Relaxed structures from a DFT study of O at the asymmetric 61.9° grain boundary (1 -5 5)/(-7 -1 1) (Σ17) in bcc Mo

They can include metastable forms and reference structures, such as a clean host or a free molecule. Learned potentials proposed many of the starting structures, and made any amorphous part.

A form of the boundary (Mo278O8), relaxed in r2SCAN:
286
Lattice="8.9117 0 0.0004 2.2279 15.9106 -0.0016 4.1578 -2.0709 31.4376" pbc="T T T"
Mo 3.342 7.956 -0.001
Mo 7.799 7.951 0.001
Mo 5.566 9.516 0.244
Mo 10.022 9.516 0.246
Mo 3.338 11.07 0.48
Mo 7.794 11.071 0.48
Mo 5.566 12.623 0.693
Mo 10.023 12.623 0.691
Mo 3.338 14.185 0.9
Mo 7.796 14.185 0.9
Mo 5.571 15.753 1.092
Mo 10.028 15.754 1.094
Mo 1.12 1.415 1.294
Mo 5.574 1.414 1.292
Mo 3.348 2.983 1.511
Mo 7.803 2.985 1.51
Mo 1.118 4.536 1.736
Mo 5.574 4.536 1.734
Mo 3.342 6.091 1.975
Mo 7.803 6.092 1.974
Mo 5.567 7.647 2.204
Mo 10.026 7.647 2.203
Mo 3.337 9.208 2.459
Mo 7.79 9.207 2.458
Mo 5.562 10.758 2.707
Mo 10.017 10.756 2.706
Mo 3.337 12.308 2.923
Mo 7.791 12.303 2.914
Mo 5.567 13.864 3.102
Mo 10.029 13.86 3.104
Mo 3.352 15.439 3.273
Mo 7.802 15.437 3.274
Mo 3.347 1.11 3.473
Mo 7.808 1.111 3.465
Mo 1.129 2.678 3.706
Mo 5.581 2.684 3.702
Mo 3.349 4.234 3.972
Mo 7.801 4.235 3.973
Mo 5.57 5.763 4.167
Mo 10.028 5.756 4.176
Mo 3.338 7.327 4.391
Mo 7.796 7.328 4.388
Mo 5.554 8.919 4.644
Mo 10.01 8.918 4.644
Mo 3.321 10.446 4.957
Mo 7.779 10.449 4.96
Mo 5.547 11.999 5.192
Mo 10.011 11.996 5.185
Mo 7.791 13.557 5.326
Mo 3.337 13.557 5.351
Mo 5.553 15.13 5.433
Mo 10.05 15.137 5.416
Mo 1.113 0.806 5.622
Mo 5.579 0.819 5.606
Mo 3.361 2.406 5.875
Mo 7.832 2.413 5.862
Mo 5.569 3.943 6.262
Mo 10.035 3.935 6.261
Mo 5.563 6.925 6.39
Mo 10.017 6.918 6.396
Mo 7.795 5.434 6.626
Mo 3.331 5.428 6.651
Mo 3.308 8.499 6.84
Mo 7.768 8.493 6.84
Mo 5.523 10.096 7.206
Mo 9.983 10.091 7.215
Mo 3.31 11.731 7.47
Mo 7.749 11.721 7.462
Mo 7.902 14.922 7.512
Mo 5.543 13.335 7.623
Mo 10.008 13.35 7.565
Mo 3.278 0.526 7.687
Mo 7.772 0.595 7.696
Mo 3.28 14.922 7.678
Mo 5.601 2.044 7.923
Mo 10.104 2.007 7.987
Mo 3.279 3.482 8.637
Mo 7.749 3.501 8.617
Mo 5.477 7.549 8.704
Mo 9.933 7.565 8.703
O 6.347 14.871 8.851
Mo 9.978 4.944 9.14
Mo 5.499 4.915 9.234
Mo 3.256 9.576 9.17
Mo 7.712 9.567 9.169
O 4.139 1.557 9.287
O 8.577 1.65 9.273
Mo 9.94 11.642 9.546
Mo 5.468 11.579 9.567
Mo 7.7 13.58 9.846
Mo 12.195 13.607 9.859
Mo 9.84 15.192 9.897
Mo 3.233 6.922 10.014
Mo 7.698 6.916 10.009
Mo 2.951 -0.014 10.379
Mo 5.464 9.148 10.644
Mo 9.914 9.169 10.638
O 6.59 0.865 10.656
Mo 9.9 2.347 10.726
Mo 5.407 2.519 10.668
Mo 3.168 4.493 11.126
Mo 7.662 4.491 11.108
Mo 3.225 11.275 11.107
Mo 7.681 11.279 11.096
Mo 5.434 13.444 11.507
Mo 5.436 6.615 11.604
Mo 9.894 6.612 11.593
Mo 9.895 13.371 11.587
Mo 5.441 -0.304 11.897
Mo 9.856 -0.302 11.856
Mo 3.213 8.778 12.143
Mo 7.673 8.772 12.145
Mo 3.169 1.944 12.239
Mo 7.619 1.901 12.206
Mo 9.858 4.134 12.62
Mo 5.423 4.157 12.632
Mo 5.444 10.953 12.636
Mo 9.896 10.945 12.653
Mo 7.63 13.144 13.04
Mo 12.137 13.134 13.048
Mo 3.197 6.305 13.121
Mo 7.657 6.306 13.121
Mo 3.186 -0.559 13.394
Mo 7.67 -0.607 13.416
Mo 5.43 8.467 13.665
Mo 9.888 8.463 13.662
Mo 5.406 1.636 13.766
Mo 9.854 1.615 13.77
Mo 3.184 3.818 14.201
Mo 7.655 3.807 14.196
Mo 7.659 10.64 14.153
Mo 12.12 10.644 14.156
Mo 5.434 12.835 14.569
Mo 9.884 12.816 14.598
Mo 5.423 5.993 14.702
Mo 9.873 5.99 14.696
Mo 5.423 -0.88 14.939
Mo 9.879 -0.884 14.95
Mo 7.657 8.161 15.213
Mo 12.111 8.161 15.212
Mo 3.19 1.313 15.311
Mo 7.646 1.319 15.305
Mo 5.416 3.508 15.723
Mo 9.871 3.499 15.722
Mo 5.428 10.338 15.715
Mo 9.882 10.328 15.714
Mo 7.652 12.517 16.132
Mo 12.108 12.523 16.126
Mo 3.188 5.675 16.225
Mo 7.641 5.676 16.224
Mo 5.42 14.72 16.488
Mo 9.876 14.716 16.498
Mo 5.426 7.846 16.741
Mo 9.876 7.843 16.735
Mo 5.415 1.02 16.839
Mo 9.865 1.002 16.868
Mo 7.644 10.029 17.242
Mo 12.114 10.018 17.237
Mo 3.178 3.193 17.281
Mo 7.64 3.196 17.285
Mo 5.445 12.222 17.667
Mo 9.893 12.2 17.671
Mo 5.411 5.373 17.775
Mo 9.869 5.369 17.772
Mo 7.628 14.443 18.021
Mo 12.113 14.395 18.043
Mo 7.642 7.53 18.316
Mo 12.102 7.532 18.316
Mo 3.161 0.702 18.389
Mo 7.669 0.693 18.397
Mo 5.402 2.891 18.785
Mo 9.854 2.883 18.801
Mo 5.441 9.702 18.818
Mo 9.876 9.68 18.805
Mo 7.68 11.936 19.231
Mo 12.13 11.892 19.198
Mo 7.626 5.064 19.292
Mo 12.086 5.059 19.294
Mo 9.858 14.14 19.541
Mo 5.443 14.138 19.582
Mo 5.404 0.466 19.85
Mo 5.405 7.224 19.845
Mo 9.863 7.222 19.834
Mo 9.865 0.392 19.93
Mo 7.618 2.557 20.341
Mo 12.074 2.562 20.331
Mo 7.636 9.346 20.329
Mo 12.13 9.343 20.312
Mo 5.399 11.489 20.711
Mo 5.385 4.668 20.799
Mo 9.835 4.688 20.794
Mo 9.891 11.318 20.769
O 8.708 12.971 20.781
Mo 12.348 13.85 21.058
Mo 7.6 6.92 21.428
Mo 12.065 6.914 21.424
Mo 5.459 -1.356 21.54
Mo 3.104 0.229 21.579
Mo 7.598 0.256 21.591
Mo 5.358 2.194 21.891
Mo 9.831 2.257 21.87
O 11.159 12.279 22.15
Mo 9.799 8.921 22.203
O 6.722 12.186 22.164
Mo 7.587 4.27 22.268
Mo 12.043 4.26 22.267
Mo 5.321 8.892 22.297
O 8.952 -1.034 22.586
Mo 5.366 6.271 22.734
Mo 9.822 6.287 22.733
Mo 7.55 10.336 22.82
Mo 12.02 10.355 22.8
Mo 5.195 11.829 23.45
Mo 9.698 11.792 23.514
Mo 7.527 13.242 23.741
Mo 12.019 -1.086 23.759
Mo 9.755 0.501 23.815
Mo 12.021 13.31 23.751
Mo 7.397 -1.086 23.925
Mo 5.291 0.486 23.872
Mo 7.55 2.115 23.976
Mo 11.989 2.105 23.967
Mo 5.316 3.745 24.223
Mo 9.776 3.74 24.232
Mo 7.531 5.343 24.597
Mo 11.991 5.337 24.597
Mo 7.504 8.403 24.811
Mo 11.967 8.408 24.786
Mo 5.281 6.918 25.041
Mo 9.736 6.912 25.048
Mo 5.264 9.902 25.176
Mo 9.73 9.894 25.175
Mo 7.467 11.423 25.575
Mo 11.938 11.431 25.563
Mo 9.72 13.017 25.832
Mo 14.186 13.03 25.815
Mo 5.249 -1.3 26.021
Mo 9.746 -1.293 26.005
Mo 7.508 0.279 26.111
Mo 11.962 0.279 26.086
Mo 9.752 1.838 26.245
Mo 5.288 1.84 26.252
Mo 7.52 3.388 26.477
Mo 11.977 3.391 26.48
Mo 5.289 4.918 26.793
Mo 9.745 4.917 26.793
Mo 7.503 6.508 27.049
Mo 11.96 6.509 27.047
Mo 5.271 8.081 27.261
Mo 9.729 8.073 27.27
Mo 7.497 9.602 27.464
Mo 11.949 9.602 27.465
Mo 9.718 11.153 27.735
Mo 14.17 11.159 27.732
Mo 7.491 12.725 27.972
Mo 11.952 12.727 27.964
Mo 7.497 -1.6 28.164
Mo 11.947 -1.602 28.164
Mo 5.27 -0.024 28.333
Mo 9.732 -0.028 28.335
Mo 7.507 1.533 28.523
Mo 11.962 1.528 28.514
Mo 5.281 3.081 28.732
Mo 9.737 3.078 28.73
Mo 7.509 4.629 28.98
Mo 11.962 4.628 28.979
Mo 5.273 6.19 29.235
Mo 9.732 6.189 29.233
Mo 7.496 7.744 29.464
Mo 11.957 7.745 29.462
Mo 9.724 9.3 29.703
Mo 14.181 9.301 29.701
Mo 7.496 10.851 29.927
Mo 11.95 10.853 29.926
Mo 9.725 12.422 30.145
Mo 14.179 12.422 30.143
Mo 5.27 -1.917 30.343
Mo 9.727 -1.917 30.345
Mo 7.503 -0.349 30.538
Mo 11.96 -0.349 30.537
Mo 5.275 1.213 30.746
Mo 9.732 1.213 30.744
Mo 7.505 2.765 30.957
Mo 11.961 2.766 30.958
Mo 5.277 4.321 31.192
Mo 9.733 4.321 31.193

A form of the boundary (Mo272O8), relaxed in r2SCAN:
280
Lattice="8.9117 0 -0.0032 2.2279 15.9106 0.0167 4.5549 -3.0833 30.7312" pbc="T T T"
Mo 7.786 7.988 0.004
Mo 5.571 9.51 0.233
Mo 10.028 9.511 0.229
Mo 3.348 11.069 0.466
Mo 7.796 11.067 0.458
Mo 5.57 12.626 0.69
Mo 10.029 12.624 0.69
Mo 3.345 14.189 0.899
Mo 7.799 14.187 0.901
Mo 5.575 15.747 1.101
Mo 10.026 15.745 1.096
Mo 1.116 1.405 1.3
Mo 5.569 1.408 1.299
Mo 3.341 2.978 1.511
Mo 7.799 2.972 1.513
Mo 1.111 4.536 1.745
Mo 5.566 4.54 1.752
Mo 3.342 6.093 1.995
Mo 7.788 6.087 1.977
Mo 5.548 7.642 2.224
Mo 10.036 7.644 2.22
Mo 7.798 9.201 2.434
Mo 3.346 9.201 2.454
Mo 5.569 10.759 2.674
Mo 10.033 10.765 2.668
Mo 3.349 12.319 2.907
Mo 7.799 12.323 2.899
Mo 5.57 13.874 3.11
Mo 10.034 13.879 3.111
Mo 3.344 15.437 3.299
Mo 7.804 15.433 3.303
Mo 3.348 1.1 3.482
Mo 7.799 1.102 3.478
Mo 1.124 2.668 3.688
Mo 5.574 2.674 3.692
Mo 3.353 4.237 3.954
Mo 7.792 4.231 3.952
Mo 10.032 5.768 4.198
Mo 5.554 5.783 4.251
Mo 7.769 7.304 4.361
Mo 3.351 7.339 4.52
Mo 10.056 8.88 4.626
Mo 5.544 8.877 4.654
Mo 7.794 10.457 4.833
Mo 3.338 10.458 4.89
Mo 5.578 12.025 5.125
Mo 10.023 12.024 5.123
Mo 3.348 13.576 5.382
Mo 7.8 13.573 5.364
Mo 5.576 15.125 5.519
Mo 10.034 15.122 5.525
Mo 1.12 0.77 5.624
Mo 5.582 0.778 5.628
Mo 3.366 2.375 5.84
Mo 7.808 2.359 5.836
Mo 10.037 3.924 6.113
Mo 5.577 3.957 6.161
Mo 3.349 5.421 6.532
Mo 7.791 5.427 6.493
Mo 9.936 6.965 6.619
Mo 7.784 8.466 6.614
Mo 5.573 7.013 6.896
Mo 9.971 10.153 6.925
Mo 3.369 8.72 6.968
Mo 5.581 10.15 6.995
Mo 3.363 11.795 7.341
Mo 7.797 11.717 7.365
Mo 5.58 13.344 7.648
Mo 10.018 13.332 7.651
Mo 3.35 0.583 7.795
Mo 7.81 0.59 7.811
Mo 7.81 14.939 7.789
Mo 12.251 14.954 7.81
Mo 5.588 2.017 7.891
Mo 10.048 2.05 7.879
O 2.333 6.455 8.053
Mo 3.414 3.399 8.39
Mo 7.831 3.455 8.354
O 9.066 7.745 8.462
O 4.475 7.812 8.508
O 11.128 9.429 8.592
Mo 5.686 4.848 8.879
Mo 10.145 4.81 8.885
Mo 7.684 9.23 8.918
Mo 10.003 11.139 9.305
Mo 5.562 11.194 9.32
Mo 7.82 6.392 9.5
Mo 3.448 6.411 9.73
Mo 12.261 13.149 9.66
Mo 7.811 13.185 9.677
Mo 3.355 -0.63 9.981
Mo 7.831 -0.641 9.984
Mo 5.519 8.573 10.139
Mo 10.073 8.556 10.2
Mo 5.632 1.781 10.379
Mo 10.062 1.763 10.361
Mo 3.37 10.712 10.723
Mo 7.877 4.031 10.844
Mo 7.828 10.811 10.797
Mo 3.407 4.007 10.87
Mo 10.06 12.951 11.144
Mo 5.592 12.961 11.167
Mo 5.667 6.14 11.303
Mo 10.085 6.153 11.294
Mo 5.608 -0.76 11.466
Mo 10.062 -0.768 11.461
Mo 3.394 1.441 11.823
Mo 7.849 1.443 11.823
Mo 3.382 8.279 11.78
Mo 7.824 8.291 11.779
Mo 5.634 3.648 12.307
Mo 10.082 3.645 12.304
Mo 5.582 10.449 12.282
Mo 10.074 10.438 12.277
Mo 12.291 12.633 12.692
Mo 7.833 12.661 12.73
Mo 3.4 5.814 12.822
Mo 7.853 5.831 12.777
Mo 3.375 -1.053 13.066
Mo 7.846 -1.056 13.068
Mo 5.616 7.986 13.288
Mo 10.067 7.988 13.292
Mo 5.615 1.125 13.427
Mo 10.075 1.13 13.413
Mo 7.839 10.155 13.791
Mo 12.291 10.158 13.783
Mo 3.392 3.312 13.879
Mo 7.849 3.307 13.868
Mo 5.607 12.347 14.222
Mo 10.064 12.344 14.208
Mo 5.623 5.492 14.363
Mo 10.072 5.493 14.354
Mo 5.613 -1.358 14.574
Mo 10.069 -1.364 14.573
Mo 12.298 7.673 14.844
Mo 3.39 0.827 14.947
Mo 7.847 0.828 14.934
Mo 7.839 7.674 14.857
Mo 10.065 9.847 15.349
Mo 5.619 3.014 15.384
Mo 10.076 3.01 15.383
Mo 5.608 9.851 15.35
Mo 7.837 12.033 15.799
Mo 12.294 12.034 15.786
Mo 3.386 5.188 15.889
Mo 7.845 5.187 15.876
Mo 5.614 14.225 16.16
Mo 10.07 14.219 16.159
Mo 5.611 7.368 16.379
Mo 10.061 7.369 16.37
Mo 5.62 0.517 16.525
Mo 10.077 0.514 16.511
Mo 3.393 2.703 16.95
Mo 7.845 2.706 16.942
Mo 12.291 9.549 16.855
Mo 7.834 9.554 16.865
Mo 5.608 11.731 17.32
Mo 10.069 11.736 17.306
Mo 5.616 4.873 17.441
Mo 10.067 4.875 17.445
Mo 7.838 13.917 17.665
Mo 12.308 13.914 17.667
Mo 12.283 7.047 17.911
Mo 3.393 0.228 18.041
Mo 7.851 0.2 18.003
Mo 7.831 7.03 17.956
Mo 5.601 9.216 18.429
Mo 10.05 9.213 18.426
Mo 5.609 2.423 18.456
Mo 10.101 2.412 18.451
Mo 7.835 11.418 18.91
Mo 12.29 11.42 18.91
Mo 7.859 4.57 18.954
Mo 12.302 4.582 18.953
Mo 5.621 13.629 19.272
Mo 10.076 13.621 19.267
Mo 5.598 6.708 19.439
Mo 10.017 6.72 19.43
Mo 5.624 -0.09 19.589
Mo 10.092 -0.1 19.566
Mo 7.855 2.05 19.936
Mo 7.807 8.83 19.889
Mo 12.276 8.854 19.863
Mo 12.314 2.149 20.01
Mo 5.621 11.098 20.372
Mo 10.052 11.08 20.354
Mo 5.61 4.305 20.533
Mo 10.164 4.288 20.594
Mo 7.853 13.502 20.749
Mo 12.328 13.491 20.752
Mo 12.235 6.45 21.003
Mo 3.422 -0.288 21.073
Mo 7.873 -0.324 21.056
Mo 7.864 6.469 21.233
Mo 5.68 1.722 21.428
Mo 10.121 1.667 21.413
Mo 7.999 3.631 21.815
Mo 5.538 8.051 21.848
Mo 9.997 8.013 21.854
O 4.556 3.432 22.141
O 11.208 5.049 22.225
O 6.617 5.116 22.271
Mo 12.269 9.462 22.343
Mo 7.853 9.406 22.379
O 13.35 6.406 22.68
Mo 10.095 10.844 22.842
Mo 3.433 -2.093 22.923
Mo 7.874 -2.078 22.944
Mo 5.636 10.811 22.854
Mo 7.873 12.27 22.922
Mo 12.334 12.278 22.938
Mo 5.665 -0.471 23.082
Mo 10.104 -0.483 23.085
Mo 7.886 1.144 23.368
Mo 12.32 1.066 23.392
Mo 10.102 2.711 23.738
Mo 5.712 2.708 23.808
Mo 12.315 4.141 23.765
Mo 10.111 5.848 23.837
Mo 7.9 4.395 24.119
Mo 5.747 5.896 24.114
Mo 7.893 7.434 24.24
Mo 12.335 7.44 24.201
Mo 5.647 8.937 24.62
Mo 10.107 8.904 24.572
Mo 7.876 10.502 24.897
Mo 12.318 10.486 24.893
Mo 10.101 12.083 25.105
Mo 14.563 12.091 25.109
Mo 5.65 -2.261 25.208
Mo 10.108 -2.264 25.214
Mo 7.883 -0.712 25.369
Mo 12.335 -0.715 25.351
Mo 5.661 0.837 25.61
Mo 10.106 0.836 25.608
Mo 12.346 2.403 25.843
Mo 7.89 2.404 25.9
Mo 5.628 3.981 26.107
Mo 10.139 3.984 26.079
Mo 12.332 5.522 26.213
Mo 7.915 5.557 26.372
Mo 5.652 7.093 26.535
Mo 10.13 7.078 26.482
Mo 7.892 8.63 26.781
Mo 12.331 8.624 26.779
Mo 10.11 10.187 27.041
Mo 14.56 10.193 27.045
Mo 7.884 11.759 27.255
Mo 12.336 11.761 27.251
Mo 7.88 -2.572 27.43
Mo 12.339 -2.576 27.434
Mo 5.649 -1.018 27.622
Mo 10.113 -1.013 27.623
Mo 7.884 0.538 27.834
Mo 12.335 0.542 27.826
Mo 5.651 2.096 28.065
Mo 10.115 2.102 28.059
Mo 7.886 3.659 28.299
Mo 12.337 3.66 28.279
Mo 5.648 5.217 28.513
Mo 10.136 5.219 28.509
Mo 12.341 6.768 28.738
Mo 7.895 6.774 28.756
Mo 10.117 8.321 28.981
Mo 14.573 8.325 28.988
Mo 7.884 9.889 29.22
Mo 12.342 9.883 29.222
Mo 10.115 11.453 29.434
Mo 14.568 11.456 29.433
Mo 5.657 -2.884 29.637
Mo 10.109 -2.886 29.632
Mo 7.884 -1.326 29.832
Mo 12.339 -1.328 29.834
Mo 5.655 0.237 30.043
Mo 10.113 0.235 30.043
Mo 7.888 1.794 30.275
Mo 12.335 1.792 30.267
Mo 5.655 3.35 30.504
Mo 10.112 3.351 30.5
Mo 7.898 4.873 30.729
